Nb2S9 (C2/c)

Nb2S9 was modelled from V2S9 (C2/c; itself a constructed crystal) by replacing V by Nb.

The geometry is from r2SCAN+D3(BJ) (VASP, 500 eV cutoff) under symmetry constraints. Single-point runs followed with the hybrid HSE06+D3(BJ) (VASP). Values from rev-vdW-DF2 (VASP) follow a separate relaxation.

Computing times, on virtual CPUs of a shared Intel Xeon server
Method | k-points | One run
r2SCAN+D3(BJ) (VASP) | 3×3×3 | not given
r2SCAN+D3(BJ) (GPAW) | 3×3×3 | 35 min on 8 CPUs
rev-vdW-DF2 (VASP) | 3×3×3 | not given
HSE06+D3(BJ) (VASP) | 2×2×2 | not given
One run is the wall time to compute the 22-atom cell from scratch, at fixed geometry with those k-points, plus any analysis of its bands, orbitals and charges, which differs between methods.

The formation energy's elemental references include the S8 molecule.

data_Nb2S9
_symmetry_space_group_name_H-M 'C2/c'
_symmetry_Int_Tables_number 15
_cell_length_a 10.481
_cell_length_b 12.122
_cell_length_c 7.746
_cell_angle_alpha 90
_cell_angle_beta 93.93
_cell_angle_gamma 90
loop_
_atom_site_label
_atom_site_fract_x
_atom_site_fract_y
_atom_site_fract_z
S1 0 0.0828 0.75
S2 0.062 0.1495 0.4706
S3 0.1052 0.7022 0.0919
S4 0.164 0.3539 0.1694
S5 0.2672 0.0841 0.0497
Nb1 0.37 0.2689 0.0893

Property | Method and value
Band gap (eV) | r2SCAN+D3(BJ) gives 1.24, HSE06+D3(BJ) gives 1.93, rev-vdW-DF2 gives 0.86
Formation energy (eV/atom) | r2SCAN+D3(BJ) gives −0.757, rev-vdW-DF2 gives −0.732
Volume per atom (Å³) | r2SCAN+D3(BJ) gives 22.32, rev-vdW-DF2 gives 22.13
Harmonic-mean electron mass (m_e) | r2SCAN+D3(BJ) gives 1.176, rev-vdW-DF2 gives 1.097
Harmonic-mean hole mass (m_e) | r2SCAN+D3(BJ) gives 3.62, rev-vdW-DF2 gives 2.77

In r2SCAN+D3(BJ) the gap is nearly direct; the valence edge is mainly Nb d and S p; the conduction edge is mainly S p and Nb d.

At 0 K, the machine-learned potential PET-MAD-S 1.6+D3(BJ) finds it unstable, with imaginary vibration at the zone centre (down to 172i cm⁻¹).